Relaxed structures: PdTl2F6

A uniaxial stress strained PdTl2F6 along [110]. Positive strain is tensile. Indices refer to the conventional cell of the ordered crystal (Fm-3m). The atoms and the rest of the lattice relaxed, so that the only stress is the imposed one.

PdTl2F6 (Fm-3m), -0.75% uniaxial strain along [110], relaxed in r2SCAN (our DFT code):
{"group": "Immm", "cell": {"a": 5.997, "b": 6.06, "c": 8.567}, "sites": [["F", "4i", 0, 0, 0.224], ["F", "8n", 0.2261, 0.2239, 0], ["Pd", "2a", 0, 0, 0], ["Tl", "4j", 0, 0.5, 0.2488]]}

PdTl2F6 (Fm-3m), -0.75% uniaxial strain along [110], relaxed in PBEsol (our DFT code):
{"group": "Immm", "cell": {"a": 5.987, "b": 6.051, "c": 8.549}, "sites": [["F", "4i", 0, 0, 0.2243], ["F", "8n", 0.2263, 0.2241, 0], ["Pd", "2a", 0, 0, 0], ["Tl", "4j", 0, 0.5, 0.2489]]}

PdTl2F6 (Fm-3m), -0.75% uniaxial strain along [110], relaxed in LDA (GPAW):
{"group": "Immm", "cell": {"a": 5.769, "b": 5.83, "c": 8.244}, "sites": [["F", "4i", 0, 0, 0.2303], ["F", "8n", 0.2325, 0.2304, 0], ["Pd", "2a", 0, 0, 0], ["Tl", "4j", 0, 0.5, 0.2485]]}

PdTl2F6 (Fm-3m), -1.5% uniaxial strain along [110], relaxed in r2SCAN (our DFT code):
{"group": "Immm", "cell": {"a": 5.952, "b": 6.079, "c": 8.588}, "sites": [["F", "4i", 0, 0, 0.2234], ["F", "8n", 0.2277, 0.2233, 0], ["Pd", "2a", 0, 0, 0], ["Tl", "4j", 0, 0.5, 0.2476]]}

PdTl2F6 (Fm-3m), -1.5% uniaxial strain along [110], relaxed in PBEsol (our DFT code):
{"group": "Immm", "cell": {"a": 5.941, "b": 6.07, "c": 8.568}, "sites": [["F", "4i", 0, 0, 0.2238], ["F", "8n", 0.2279, 0.2235, 0], ["Pd", "2a", 0, 0, 0], ["Tl", "4j", 0, 0.5, 0.2477]]}

PdTl2F6 (Fm-3m), -1.5% uniaxial strain along [110], relaxed in LDA (GPAW):
{"group": "Immm", "cell": {"a": 5.725, "b": 5.846, "c": 8.268}, "sites": [["F", "4i", 0, 0, 0.2296], ["F", "8n", 0.2342, 0.2298, 0], ["Pd", "2a", 0, 0, 0], ["Tl", "4j", 0, 0.5, 0.2471]]}

PdTl2F6 (Fm-3m), -2.25% uniaxial strain along [110], relaxed in r2SCAN (our DFT code):
{"group": "Immm", "cell": {"a": 5.907, "b": 6.098, "c": 8.608}, "sites": [["F", "4i", 0, 0, 0.2229], ["F", "8n", 0.2293, 0.2227, 0], ["Pd", "2a", 0, 0, 0], ["Tl", "4j", 0, 0.5, 0.2463]]}

PdTl2F6 (Fm-3m), -2.25% uniaxial strain along [110], relaxed in PBEsol (our DFT code):
{"group": "Immm", "cell": {"a": 5.896, "b": 6.09, "c": 8.587}, "sites": [["F", "4i", 0, 0, 0.2233], ["F", "8n", 0.2294, 0.223, 0], ["Pd", "2a", 0, 0, 0], ["Tl", "4j", 0, 0.5, 0.2464]]}

PdTl2F6 (Fm-3m), -2.25% uniaxial strain along [110], relaxed in LDA (GPAW):
{"group": "Immm", "cell": {"a": 5.682, "b": 5.863, "c": 8.291}, "sites": [["F", "4i", 0, 0, 0.229], ["F", "8n", 0.2358, 0.2293, 0], ["Pd", "2a", 0, 0, 0], ["Tl", "4j", 0, 0.5, 0.2455]]}

PdTl2F6 (Fm-3m), -2.25% uniaxial strain along [110], other dimensions held, relaxed in r2SCAN (our DFT code):
{"group": "Immm", "cell": {"a": 5.907, "b": 6.043, "c": 8.545}, "sites": [["F", "4i", 0, 0, 0.2245], ["F", "8n", 0.2294, 0.2246, 0], ["Pd", "2a", 0, 0, 0], ["Tl", "4j", 0, 0.5, 0.2472]]}

PdTl2F6 (Fm-3m), -2.25% uniaxial strain along [110], other dimensions held, relaxed in PBEsol (our DFT code):
{"group": "Immm", "cell": {"a": 5.896, "b": 6.032, "c": 8.53}, "sites": [["F", "4i", 0, 0, 0.2247], ["F", "8n", 0.2295, 0.225, 0], ["Pd", "2a", 0, 0, 0], ["Tl", "4j", 0, 0.5, 0.2472]]}

PdTl2F6 (Fm-3m), -2.25% uniaxial strain along [110], other dimensions held, relaxed in LDA (GPAW):
{"group": "Immm", "cell": {"a": 5.682, "b": 5.812, "c": 8.22}, "sites": [["F", "4i", 0, 0, 0.2309], ["F", "8n", 0.2359, 0.2311, 0], ["Pd", "2a", 0, 0, 0], ["Tl", "4j", 0, 0.5, 0.2467]]}
